Relaxed structures from a DFT study of these cases:
- HfCl4 adsorbed on a full inhibitor layer of 3-hexyne (bound by hexyne + H* → C6H11*; 2.7 per nm²) on amorphous TiO2 with 4.1 OH per nm²
- the reaction O-H* + HfCl4 → O-HfCl3* + HCl at a full inhibitor layer of 3-hexyne (bound by hexyne + H* → C6H11*; 2.7 per nm²) on amorphous TiO2 with 4.1 OH per nm²
- the reaction HfCl4 → HfCl4* (between the inhibitors) at a full inhibitor layer of 3-hexyne (bound by hexyne + H* → C6H11*; 2.7 per nm²) on amorphous TiO2 with 4.1 OH per nm²
- the reaction O-[C6H11]* + HfCl4 → O-HfCl3* + [C6H11]Cl at a full inhibitor layer of 3-hexyne (bound by hexyne + H* → C6H11*; 2.7 per nm²) on amorphous TiO2 with 4.1 OH per nm²
- HfCl4 adsorbed on a full inhibitor layer of 3-hexyne (bound by hexyne + H* → C6H11*; 2.7 per nm²), less one molecule per cell, on amorphous TiO2 with 4.1 OH per nm²
- the reaction O-H* + HfCl4 → O-HfCl3* + HCl at a full inhibitor layer of 3-hexyne (bound by hexyne + H* → C6H11*; 2.7 per nm²), less one molecule per cell, on amorphous TiO2 with 4.1 OH per nm²
- the reaction O-[C6H11]* + HfCl4 → O-HfCl3* + [C6H11]Cl at a full inhibitor layer of 3-hexyne (bound by hexyne + H* → C6H11*; 2.7 per nm²), less one molecule per cell, on amorphous TiO2 with 4.1 OH per nm²

They can include metastable forms and reference structures, such as a clean host or a free molecule. Learned potentials proposed many of the starting structures, and made any amorphous part.

A slab (C18H36O75Ti36), relaxed in r2SCAN+rVV10 with the first 47 atoms held:
165
Lattice="13 0 0 -6.5 11.2583 0 0 0 30" pbc="T T F"
O 7.145 3.862 6
O -3.152 5.491 6.403
O 4.19 3.112 6.476
O 3.922 0.177 6.751
Ti 8.773 4.061 6.781
O -2.293 8.465 6.923
O 9.6 2.466 7.042
Ti 5.65 3.967 7.07
Ti -2.344 6.75 7.475
Ti 3.905 1.723 7.724
O 5.365 5.664 7.66
Ti -2.189 10.043 7.885
O -0.652 6.258 7.987
Ti 9.406 1.253 8.396
O 8.118 4.448 8.43
O 4.618 8.38 8.356
O 4.009 11.092 8.418
O 5.609 2.754 8.466
O 7.615 0.843 8.588
O 2.293 1.978 8.579
O -0.467 9.516 8.633
O -3.709 9.711 8.83
Ti 5.281 6.845 9.042
O 4.681 0.531 9.054
O -3.212 6.684 9.059
O 7.301 7.459 9.077
O 1.489 4.777 9.332
O 6.505 10.214 9.357
Ti 4.756 9.804 9.48
Ti 6.247 1.338 9.596
Ti 8.244 5.801 9.605
Ti 0.101 5.889 9.558
Ti -5.105 9.102 9.731
O 9.809 2.031 9.945
O 3.756 6.204 9.909
Ti 1.299 1.832 10.098
Ti 0.307 9.35 10.187
O 2.165 9.78 10.227
O -0.526 1.768 10.281
O 6.402 5.481 10.282
O 0.693 7.411 10.531
Ti 2.87 4.807 10.566
O -1.097 5.112 10.661
O 4.293 3.589 10.766
O 5.373 8.192 10.752
O -0.17 11.157 10.923
O 1.778 0.325 10.963
O 6.784 2.576 11.061
Ti 10.988 1.419 11.197
O 8.899 5.038 11.156
O 1.806 3.081 11.341
O -1.382 8.987 11.273
O 4.389 10.721 11.28
Ti 5.805 4.261 11.445
O -4.381 8.753 11.426
Ti -2.456 4.948 11.834
Ti 2.659 10.148 11.963
O 10.701 3.05 12.14
O 1.96 5.512 12.105
O 8.762 0.734 12.157
Ti 1.523 7.3 12.291
Ti -2.832 8.572 12.329
O 4.692 5.598 12.375
Ti 5.081 7.514 12.37
O 3.131 8.133 12.358
O 0.938 9.36 12.44
O -2.433 6.761 12.528
Ti -0.756 10.426 12.615
Ti 2.138 0.078 12.728
Ti 7.446 1.869 12.678
O -2.705 10.609 12.734
O 6.81 6.997 12.985
O 11.9 1.182 13.101
Ti 1.85 3.398 13.209
O 6.333 3.873 13.304
O 6.243 0.76 13.451
O 5.443 8.952 13.536
O 2.138 1.643 13.582
O -5.597 10.334 13.613
O -2.253 4.732 13.785
Ti -1.487 2.992 13.883
O 0.232 3.671 13.948
O 0.524 6.914 13.863
O -1.163 9.146 13.942
H 0.269 5.985 13.98
Ti 7.317 8.356 14.035
O 3.464 10.49 14.021
Ti 5.402 10.808 13.961
O 8.38 2.614 14.13
O -3.775 8.179 14.058
O 3.226 4.008 14.232
Ti 4.75 4.951 14.197
Ti -2.933 6.433 14.427
O 4.311 6.67 14.686
H 7.106 0.395 14.884
Ti 7.478 4.166 15.046
O 8.521 5.612 15.018
Ti -0.387 8.27 15.302
O 10.753 2.413 15.402
O 7.843 0.351 15.525
O -1.606 6.813 15.507
O 1.371 8.858 15.517
H -3.226 10.207 15.505
Ti 2.684 10.053 15.649
O 5.81 11.176 15.649
O 5.867 4.694 15.652
O 6.77 8.025 15.72
H 1.451 1.296 15.846
Ti 9.027 1.872 15.812
Ti 5.035 7.561 16.115
H 5.23 0.341 16.229
H 3.748 1.296 16.156
H 0.079 2.314 16.158
O 3.999 9.012 16.37
O 8.133 3.203 16.541
C 0.718 1.555 16.617
C -3.07 10.44 16.566
C 4.244 0.473 16.675
O -1.104 9.102 16.743
C -0.13 0.337 16.818
O 9.691 0.329 16.904
H 0.493 5.061 17.037
H -4.057 10.561 17.016
C -2.377 9.27 17.195
H 10.599 0.307 17.252
H 2.405 7.07 17.423
H 2.042 2.995 17.481
H 8.19 6.51 17.606
H -0.065 6.627 17.637
H 4.394 0.76 17.718
O 4.897 6.657 17.672
C 1.419 2.164 17.821
H 5.479 10.002 17.756
C 0.253 5.627 17.942
C 6.094 10.881 17.925
H 4.604 3.35 18.126
C -2.865 8.404 18.092
H -4.928 8.974 18.064
H 6.09 4.286 18.199
C 2.633 6.321 18.18
H 2.07 1.453 18.327
H -0.608 5.154 18.419
C 3.926 6.042 18.4
H -2.184 7.622 18.421
H 0.708 2.562 18.544
C 8.219 6.9 18.626
C -4.253 8.336 18.639
C 5.249 3.929 18.791
C 1.453 5.719 18.878
H 7.207 6.845 19.03
H 8.862 6.245 19.219
H 1.7 4.73 19.27
C 6.528 11.092 19.348
C 4.481 5.093 19.416
H -5.389 10.961 19.438
H 5.631 3.261 19.565
H -0.179 0.854 19.678
H 1.172 6.33 19.746
H -4.27 8.706 19.674
H 3.67 4.727 20.046
H 6.045 9.073 19.969
H 5.155 5.662 20.068
H 4.743 10.231 20.233
C 5.827 10.1 20.271
H 6.149 10.226 21.305

A slab (C18H36O75Ti36), relaxed in r2SCAN+rVV10 with the first 47 atoms held:
165
Lattice="13 0 0 -6.5 11.2583 0 0 0 30" pbc="T T F"
O 7.145 3.862 6
O -3.152 5.491 6.403
O 4.19 3.112 6.476
O 3.922 0.177 6.751
Ti 8.773 4.061 6.781
O -2.293 8.465 6.923
O 9.6 2.466 7.042
Ti 5.65 3.967 7.07
Ti -2.344 6.75 7.475
Ti 3.905 1.723 7.724
O 5.365 5.664 7.66
Ti -2.189 10.043 7.885
O -0.652 6.258 7.987
Ti 9.406 1.253 8.396
O 8.118 4.448 8.43
O 4.618 8.38 8.356
O 4.009 11.092 8.418
O 5.609 2.754 8.466
O 7.615 0.843 8.588
O 2.293 1.978 8.579
O -0.467 9.516 8.633
O -3.709 9.711 8.83
Ti 5.281 6.845 9.042
O 4.681 0.531 9.054
O -3.212 6.684 9.059
O 7.301 7.459 9.077
O 1.489 4.777 9.332
O 6.505 10.214 9.357
Ti 4.756 9.804 9.48
Ti 6.247 1.338 9.596
Ti 8.244 5.801 9.605
Ti 0.101 5.889 9.558
Ti -5.105 9.102 9.731
O 9.809 2.031 9.945
O 3.756 6.204 9.909
Ti 1.299 1.832 10.098
Ti 0.307 9.35 10.187
O 2.165 9.78 10.227
O -0.526 1.768 10.281
O 6.402 5.481 10.282
O 0.693 7.411 10.531
Ti 2.87 4.807 10.566
O -1.097 5.112 10.661
O 4.293 3.589 10.766
O 5.373 8.192 10.752
O -0.17 11.157 10.923
O 1.778 0.325 10.963
O 6.778 2.576 11.065
Ti 10.99 1.417 11.195
O 8.902 5.038 11.156
O 1.805 3.081 11.341
O -1.388 8.986 11.263
O 4.385 10.722 11.274
Ti 5.802 4.266 11.448
O -4.382 8.753 11.427
Ti -2.455 4.948 11.837
Ti 2.66 10.141 11.962
O 10.702 3.048 12.142
O 1.961 5.511 12.103
O 8.76 0.728 12.158
Ti 1.523 7.299 12.288
Ti -2.831 8.568 12.33
O 4.688 5.604 12.374
Ti 5.084 7.518 12.374
O 3.13 8.137 12.362
O 0.934 9.357 12.434
O -2.432 6.757 12.533
Ti -0.762 10.424 12.609
Ti 2.138 0.083 12.731
Ti 7.442 1.856 12.675
O -2.706 10.611 12.733
O 6.808 7.002 12.99
O 11.916 1.177 13.091
Ti 1.857 3.401 13.209
O 6.329 3.89 13.308
O 6.235 0.752 13.453
O 5.444 8.966 13.527
O 2.146 1.647 13.588
O -5.591 10.34 13.625
O -2.239 4.731 13.789
Ti -1.479 2.987 13.877
O 0.518 6.9 13.85
O -1.175 9.128 13.921
O 0.243 3.66 13.958
H 0.259 5.971 13.963
Ti 7.321 8.365 14.035
O 3.467 10.505 14.027
Ti 5.407 10.815 13.971
O 8.357 2.605 14.13
O -3.771 8.173 14.062
O 3.231 4.019 14.232
Ti 4.761 4.953 14.2
Ti -2.923 6.431 14.437
O 4.336 6.67 14.696
H 7.087 0.379 14.895
O 8.528 5.609 15.018
Ti 7.477 4.164 15.053
Ti -0.375 8.268 15.281
O 10.737 2.382 15.369
O 7.825 0.339 15.535
O -1.59 6.811 15.518
O 1.389 8.847 15.468
H -3.105 10.195 15.45
Ti 2.682 10.054 15.645
H 0.88 1.807 15.707
O 5.865 4.664 15.668
O 6.763 8.052 15.716
O 5.81 11.209 15.657
Ti 9.014 1.859 15.807
H 3.699 1.281 16.126
Ti 5.033 7.579 16.136
H 5.212 0.415 16.412
O 4.007 9.035 16.382
O 8.143 3.199 16.543
C -3.053 10.414 16.523
C 4.168 0.493 16.719
O -1.061 9.126 16.72
C -0.155 0.357 16.834
C 0.693 1.599 16.761
O 9.677 0.332 16.912
H -4.079 10.461 16.893
H -0.908 3.034 17.121
H 1.669 1.375 17.2
H 0.72 3.708 17.215
H 3.294 4.614 17.171
C -2.334 9.277 17.181
H 10.582 0.317 17.266
C 0.11 2.835 17.451
H 8.207 6.585 17.533
O 4.956 6.702 17.681
H 4.159 0.792 17.77
H 5.466 10.021 17.851
C 6.086 10.907 17.95
H 3.301 3.14 18.134
C -2.787 8.42 18.104
C 3.352 4.229 18.191
H -4.848 8.997 18.158
H 5.504 4.288 18.317
H -2.079 7.664 18.436
H 0.101 2.72 18.536
C 8.31 6.887 18.577
H 2.48 4.588 18.741
C -4.161 8.32 18.673
C 4.645 4.678 18.872
C 4.765 6.169 18.909
H 8.997 6.189 19.063
H 7.336 6.794 19.059
H 0.842 0.757 19.286
C -6.438 11.251 19.322
H -4.148 8.62 19.73
H 11.459 1.37 19.846
H 4.829 8.045 19.778
H -5.979 10.36 19.763
H 4.697 4.277 19.885
C 4.712 6.98 19.974
C 11.913 0.452 20.226
H 4.63 10.95 20.271
H 12.263 0.638 21.242
C 4.494 6.59 21.398
H 4.323 5.516 21.485
H 2.387 7.113 21.519
H 3.477 8.43 21.947
H 5.402 6.805 21.977
C 3.324 7.351 22.026
H 3.216 7.104 23.084

A slab (C18H36O75Ti36), relaxed in r2SCAN+rVV10 with the first 47 atoms held:
165
Lattice="13 0 0 -6.5 11.2583 0 0 0 30" pbc="T T F"
O 7.145 3.862 6
O -3.152 5.491 6.403
O 4.19 3.112 6.476
O 3.922 0.177 6.751
Ti 8.773 4.061 6.781
O -2.293 8.465 6.923
O 9.6 2.466 7.042
Ti 5.65 3.967 7.07
Ti -2.344 6.75 7.475
Ti 3.905 1.723 7.724
O 5.365 5.664 7.66
Ti -2.189 10.043 7.885
O -0.652 6.258 7.987
Ti 9.406 1.253 8.396
O 8.118 4.448 8.43
O 4.618 8.38 8.356
O 4.009 11.092 8.418
O 5.609 2.754 8.466
O 7.615 0.843 8.588
O 2.293 1.978 8.579
O -0.467 9.516 8.633
O -3.709 9.711 8.83
Ti 5.281 6.845 9.042
O 4.681 0.531 9.054
O -3.212 6.684 9.059
O 7.301 7.459 9.077
O 1.489 4.777 9.332
O 6.505 10.214 9.357
Ti 4.756 9.804 9.48
Ti 6.247 1.338 9.596
Ti 8.244 5.801 9.605
Ti 0.101 5.889 9.558
Ti -5.105 9.102 9.731
O 9.809 2.031 9.945
O 3.756 6.204 9.909
Ti 1.299 1.832 10.098
Ti 0.307 9.35 10.187
O 2.165 9.78 10.227
O -0.526 1.768 10.281
O 6.402 5.481 10.282
O 0.693 7.411 10.531
Ti 2.87 4.807 10.566
O -1.097 5.112 10.661
O 4.293 3.589 10.766
O 5.373 8.192 10.752
O -0.17 11.157 10.923
O 1.778 0.325 10.963
O 6.781 2.551 11.132
Ti 10.981 1.43 11.198
O 8.891 5.035 11.156
O -1.398 8.978 11.219
O 1.806 3.082 11.34
O 4.39 10.739 11.253
Ti 5.819 4.227 11.43
O -4.402 8.839 11.46
Ti -2.457 4.961 11.827
Ti 2.665 10.171 11.948
O 10.685 3.063 12.15
O 1.954 5.51 12.1
O 8.8 0.754 12.179
O 4.666 5.594 12.308
Ti 1.529 7.3 12.274
O 3.126 8.142 12.317
Ti -2.796 8.608 12.307
Ti 5.072 7.519 12.366
O 0.927 9.36 12.423
O -2.467 6.778 12.497
Ti -0.707 10.473 12.624
Ti 2.149 0.055 12.727
O -2.667 10.65 12.726
Ti 7.502 1.872 12.802
O 6.792 6.965 12.998
O 11.901 1.193 13.118
Ti 1.856 3.383 13.212
O 6.224 3.887 13.368
O 5.509 8.994 13.441
O 6.334 0.691 13.537
O 2.177 1.628 13.561
O -5.587 10.395 13.745
O -2.157 4.788 13.766
O 0.526 6.878 13.848
Ti -1.49 3.02 13.88
O -1.217 9.06 13.852
O 3.501 10.426 13.904
O 0.252 3.626 13.977
H 0.276 5.947 13.96
Ti 7.315 8.341 14.023
Ti 5.443 10.822 13.951
Ti 4.698 5.005 14.106
O -3.784 8.18 14.058
O 8.322 2.675 14.217
O 3.203 4.021 14.255
Ti -2.909 6.472 14.404
O 4.204 6.747 14.503
Ti 7.411 4.254 15.029
O 8.595 5.579 14.975
Ti -0.381 8.262 15.208
O 1.399 8.912 15.29
H -2.84 10.249 15.253
O 10.737 2.524 15.416
O -1.602 6.867 15.533
Ti 2.862 9.824 15.498
O 5.857 5.152 15.588
O 6.755 7.957 15.689
O 5.49 11.191 15.712
H 1.043 1.294 15.782
H 3.726 1.396 15.873
Ti 5.097 7.231 16.056
O 8.583 0.25 16.222
H 5.286 0.64 16.163
H 2.058 6.344 16.182
Ti 9.167 2.159 16.295
O 4.072 8.773 16.27
C -2.888 10.528 16.309
C 4.241 0.652 16.486
H 7.702 0.076 16.586
O 7.883 3.368 16.583
H -3.944 10.543 16.577
O -0.915 9.233 16.668
C 0.717 1.22 16.822
C 12.585 0.232 16.903
H -0.455 3.06 16.857
H 0.742 5.418 16.919
C 1.492 6.189 17.104
C -2.196 9.459 17.094
H 1.257 3.256 17.261
H 0.97 7.12 17.348
H 1.564 0.821 17.384
C 0.388 2.607 17.376
H 4.209 0.976 17.529
O 4.604 6.593 17.696
H 8.234 6.959 17.668
O 9.867 2.011 17.944
H 4.806 10.218 17.935
C 5.63 10.918 18.03
H 10.68 1.491 18.065
H 2.888 4.842 18.06
C -2.69 8.729 18.101
H -4.706 9.448 18.069
C 2.415 5.806 18.266
H 0.142 2.559 18.439
H 1.195 9.265 18.396
C 3.512 6.812 18.474
H -2.02 7.987 18.532
C 8.279 7.38 18.674
C -4.078 8.769 18.65
H 7.261 7.422 19.068
H 1.829 5.691 19.179
H 2.327 10.366 19.199
H 8.853 6.692 19.301
C 3.466 7.882 19.279
H 4.345 8.521 19.291
H 0.619 0.442 19.361
C 1.609 9.558 19.365
C 6.216 11.087 19.395
H -4.058 9.166 19.675
H 6.534 10.098 19.747
C 2.278 8.356 20.05
H 0.789 9.957 19.966
H 11.439 1.427 20.16
H 1.542 7.557 20.167
C 11.728 0.405 20.413
H 4.316 11.064 20.453
H 2.583 8.651 21.06
H 12.166 0.416 21.412

A slab (C18Cl4H36HfO75Ti36), relaxed in r2SCAN+rVV10 with the first 47 atoms held:
170
Lattice="13 0 0 -6.5 11.2583 0 0 0 30" pbc="T T F"
O 7.145 3.862 6
O -3.152 5.491 6.403
O 4.19 3.112 6.476
O 3.922 0.177 6.751
Ti 8.773 4.061 6.781
O -2.293 8.465 6.923
O 9.6 2.466 7.042
Ti 5.65 3.967 7.07
Ti -2.344 6.75 7.475
Ti 3.905 1.723 7.724
O 5.365 5.664 7.66
Ti -2.189 10.043 7.885
O -0.652 6.258 7.987
Ti 9.406 1.253 8.396
O 8.118 4.448 8.43
O 4.618 8.38 8.356
O 4.009 11.092 8.418
O 5.609 2.754 8.466
O 7.615 0.843 8.588
O 2.293 1.978 8.579
O -0.467 9.516 8.633
O -3.709 9.711 8.83
Ti 5.281 6.845 9.042
O 4.681 0.531 9.054
O -3.212 6.684 9.059
O 7.301 7.459 9.077
O 1.489 4.777 9.332
O 6.505 10.214 9.357
Ti 4.756 9.804 9.48
Ti 6.247 1.338 9.596
Ti 8.244 5.801 9.605
Ti 0.101 5.889 9.558
Ti -5.105 9.102 9.731
O 9.809 2.031 9.945
O 3.756 6.204 9.909
Ti 1.299 1.832 10.098
Ti 0.307 9.35 10.187
O 2.165 9.78 10.227
O -0.526 1.768 10.281
O 6.402 5.481 10.282
O 0.693 7.411 10.531
Ti 2.87 4.807 10.566
O -1.097 5.112 10.661
O 4.293 3.589 10.766
O 5.373 8.192 10.752
O -0.17 11.157 10.923
O 1.778 0.325 10.963
O 6.763 2.555 11.132
Ti 10.988 1.416 11.189
O 8.895 5.033 11.157
O -1.404 8.975 11.217
O 1.813 3.082 11.335
O 4.377 10.735 11.256
Ti 5.81 4.248 11.442
O -4.388 8.799 11.441
Ti -2.457 4.961 11.832
Ti 2.652 10.159 11.96
O 10.695 3.055 12.138
O 1.962 5.512 12.102
O 8.763 0.762 12.187
O 4.675 5.605 12.339
Ti 1.514 7.297 12.289
O 3.119 8.145 12.339
Ti -2.8 8.586 12.316
Ti 5.068 7.538 12.373
O 0.924 9.365 12.427
O -2.453 6.76 12.523
Ti -0.739 10.457 12.61
Ti 2.133 0.055 12.73
O -2.686 10.649 12.694
Ti 7.455 1.859 12.781
O 6.775 6.97 13.02
O 11.947 1.183 13.075
Ti 1.876 3.38 13.198
O 6.291 3.903 13.369
O 6.284 0.711 13.505
O 5.472 8.978 13.501
O 2.144 1.628 13.574
O -5.591 10.349 13.696
Ti -1.442 3.008 13.832
O -2.193 4.748 13.783
O 0.501 6.91 13.844
O -1.247 9.06 13.82
O 0.269 3.668 13.948
O 3.478 10.459 13.912
H 0.263 5.977 13.971
Ti 5.435 10.829 13.964
Ti 4.702 5.033 14.148
O -3.801 8.148 14.069
Ti 7.298 8.333 14.066
O 3.248 3.995 14.218
O 8.286 2.587 14.31
Ti -2.925 6.446 14.43
O 4.181 6.733 14.604
O 8.563 5.536 14.988
Ti 7.368 4.239 15.059
H -2.925 10.563 15.137
O 10.777 2.359 15.315
Ti -0.462 8.323 15.255
O 1.312 8.911 15.387
O -1.62 6.85 15.543
Ti 2.768 9.89 15.51
O 5.853 5.048 15.639
O 6.73 7.944 15.729
O 5.635 11.227 15.689
H 3.858 1.688 15.776
H 0.79 1.752 15.779
Ti 9.138 2.006 15.979
H 5.331 0.777 16.132
Ti 5.017 7.385 16.131
C -2.979 10.844 16.193
O 8.77 0.266 16.285
O 4.048 8.924 16.308
C 4.279 0.897 16.401
H -4.037 10.962 16.43
O -1.175 9.329 16.564
O 7.865 3.295 16.665
H 2.71 4.693 16.707
C 0.484 1.637 16.821
C 12.485 0.511 16.888
H 0.678 3.774 17.045
C -2.422 9.699 16.978
H -0.994 3.23 17.072
H 4.276 4.185 17.349
H 4.237 1.217 17.445
H 1.385 1.324 17.363
C 0.016 2.983 17.391
C 3.221 4.3 17.59
H 7.819 0.363 17.747
O 4.641 6.678 17.746
O 9.77 2.33 17.816
H 2.816 3.309 17.797
H 4.76 10.435 17.901
C 11.944 0.01 18.013
C -3.002 9.023 17.975
H 10.464 1.763 18.182
H 7.956 8.488 18.224
H -4.764 10.215 18.221
Cl 9.219 5.668 18.395
H -2.429 8.202 18.398
H 0.04 2.993 18.481
H 0.333 7.225 18.49
C 3.544 6.609 18.561
H 0.606 8.963 18.607
C -4.349 9.265 18.57
Hf 8.327 3.546 18.732
Cl 7.2 0.806 18.828
C 3.032 5.214 18.791
H 3.496 8.666 18.834
H 1.975 5.273 19.059
C 3.026 7.723 19.093
C 0.533 8.042 19.189
C 12.272 0.443 19.415
Cl 6.154 3.984 19.494
H 0.36 0.423 19.564
H 11.983 1.484 19.603
H 3.552 4.785 19.654
H -0.329 8.138 19.853
C 1.82 7.777 19.977
C -4.298 9.238 20.097
H 5.346 9.767 20.306
H -3.93 8.272 20.448
C 5.081 10.817 20.447
H 3.995 10.903 20.358
H -5.288 9.391 20.531
H -3.63 10.012 20.482
H 1.715 6.853 20.55
H 1.957 8.576 20.712
Cl 9.38 2.956 20.766
H 5.353 11.108 21.461

A slab (C18Cl3H35HfO75Ti36), relaxed in r2SCAN+rVV10 with the first 47 atoms held:
168
Lattice="13 0 0 -6.5 11.2583 0 0 0 30" pbc="T T F"
O 7.145 3.862 6
O -3.152 5.491 6.403
O 4.19 3.112 6.476
O 3.922 0.177 6.751
Ti 8.773 4.061 6.781
O -2.293 8.465 6.923
O 9.6 2.466 7.042
Ti 5.65 3.967 7.07
Ti -2.344 6.75 7.475
Ti 3.905 1.723 7.724
O 5.365 5.664 7.66
Ti -2.189 10.043 7.885
O -0.652 6.258 7.987
Ti 9.406 1.253 8.396
O 8.118 4.448 8.43
O 4.618 8.38 8.356
O 4.009 11.092 8.418
O 5.609 2.754 8.466
O 7.615 0.843 8.588
O 2.293 1.978 8.579
O -0.467 9.516 8.633
O -3.709 9.711 8.83
Ti 5.281 6.845 9.042
O 4.681 0.531 9.054
O -3.212 6.684 9.059
O 7.301 7.459 9.077
O 1.489 4.777 9.332
O 6.505 10.214 9.357
Ti 4.756 9.804 9.48
Ti 6.247 1.338 9.596
Ti 8.244 5.801 9.605
Ti 0.101 5.889 9.558
Ti -5.105 9.102 9.731
O 9.809 2.031 9.945
O 3.756 6.204 9.909
Ti 1.299 1.832 10.098
Ti 0.307 9.35 10.187
O 2.165 9.78 10.227
O -0.526 1.768 10.281
O 6.402 5.481 10.282
O 0.693 7.411 10.531
Ti 2.87 4.807 10.566
O -1.097 5.112 10.661
O 4.293 3.589 10.766
O 5.373 8.192 10.752
O -0.17 11.157 10.923
O 1.778 0.325 10.963
O 6.765 2.555 11.134
Ti 10.987 1.419 11.191
O 8.892 5.031 11.156
O -1.402 8.979 11.221
O 1.81 3.08 11.341
O 4.377 10.737 11.251
Ti 5.81 4.247 11.441
O -4.394 8.803 11.443
Ti -2.458 4.956 11.828
Ti 2.659 10.155 11.962
O 10.688 3.052 12.143
O 1.959 5.513 12.099
O 8.766 0.759 12.191
O 4.669 5.605 12.334
Ti 1.515 7.296 12.287
O 3.121 8.142 12.332
Ti -2.805 8.589 12.317
Ti 5.07 7.54 12.373
O 0.925 9.363 12.426
O -2.456 6.762 12.51
Ti -0.735 10.45 12.611
Ti 2.136 0.057 12.732
O -2.688 10.643 12.706
Ti 7.459 1.854 12.781
O 6.776 6.965 13.024
O 11.934 1.185 13.086
Ti 1.871 3.375 13.208
O 6.282 3.907 13.366
O 6.283 0.71 13.499
O 5.487 8.983 13.483
O 2.158 1.628 13.582
O -5.585 10.359 13.708
Ti -1.453 3.005 13.847
O -2.188 4.751 13.774
O 0.5 6.9 13.843
O -1.241 9.057 13.83
O 3.491 10.438 13.896
O 0.263 3.652 13.96
H 0.258 5.968 13.966
Ti 5.435 10.83 13.97
Ti 4.688 5.044 14.142
O -3.796 8.159 14.064
Ti 7.301 8.336 14.061
O 3.229 4.012 14.236
O 8.281 2.59 14.315
Ti -2.92 6.45 14.414
O 4.181 6.745 14.598
Ti 7.361 4.262 15.035
O 8.567 5.549 14.974
Ti -0.445 8.299 15.248
H -2.841 10.623 15.21
O 10.773 2.404 15.356
O 1.32 8.916 15.364
O -1.62 6.825 15.535
Ti 2.772 9.898 15.505
O 5.85 5.069 15.624
O 6.725 7.961 15.723
O 5.618 11.249 15.69
H 4.24 1.711 15.804
H 0.871 1.701 15.902
Ti 9.121 2.016 15.988
H 5.618 0.64 16.103
Ti 5.023 7.381 16.134
O 8.82 0.291 16.229
O 4.041 8.911 16.311
C -2.811 10.921 16.264
C 4.6 0.881 16.418
H -3.835 11.162 16.547
O -1.149 9.259 16.588
O 7.844 3.342 16.653
C 12.464 0.472 16.917
C 0.505 1.563 16.922
H -0.811 3.304 16.975
H 2.866 4.375 17.021
C -2.339 9.734 17.041
H 4.549 4.023 17.407
H 1.363 1.212 17.508
H 4.641 1.21 17.458
C 0.043 2.898 17.514
H 0.853 3.625 17.464
O 4.696 6.648 17.75
C 3.543 4.065 17.822
O 9.689 2.403 17.866
H 4.639 10.436 17.856
C 5.372 11.219 18.01
H 3.267 3.055 18.128
C -2.938 9.124 18.071
H 10.462 1.985 18.265
H -4.582 10.469 18.322
Cl 8.15 6.004 18.377
H 0.239 6.775 18.535
H -2.435 8.251 18.479
H -0.234 2.796 18.565
C 3.649 6.456 18.611
H 0.379 8.532 18.646
H 3.168 8.47 18.617
H -4.975 8.787 18.59
Hf 8.298 3.697 18.669
C -4.197 9.542 18.752
C 3.476 5.022 19.008
C 2.911 7.494 19.02
C 0.407 7.607 19.226
C 12.201 0.295 19.434
H 0.257 0.575 19.526
H 2.523 4.915 19.527
Cl 6.385 2.721 19.554
H 4.26 4.753 19.726
H 11.638 1.169 19.797
H -0.424 7.631 19.934
C 1.745 7.446 19.953
H 5.916 9.477 20.036
C -3.97 9.714 20.256
H 4.312 10.145 20.321
C 5.379 10.374 20.351
H -3.213 10.476 20.448
H 1.742 6.52 20.53
Cl 9.731 3.693 20.561
H 1.847 8.257 20.683
H -3.622 8.779 20.7
H -4.888 10.005 20.77
H 5.648 10.593 21.384
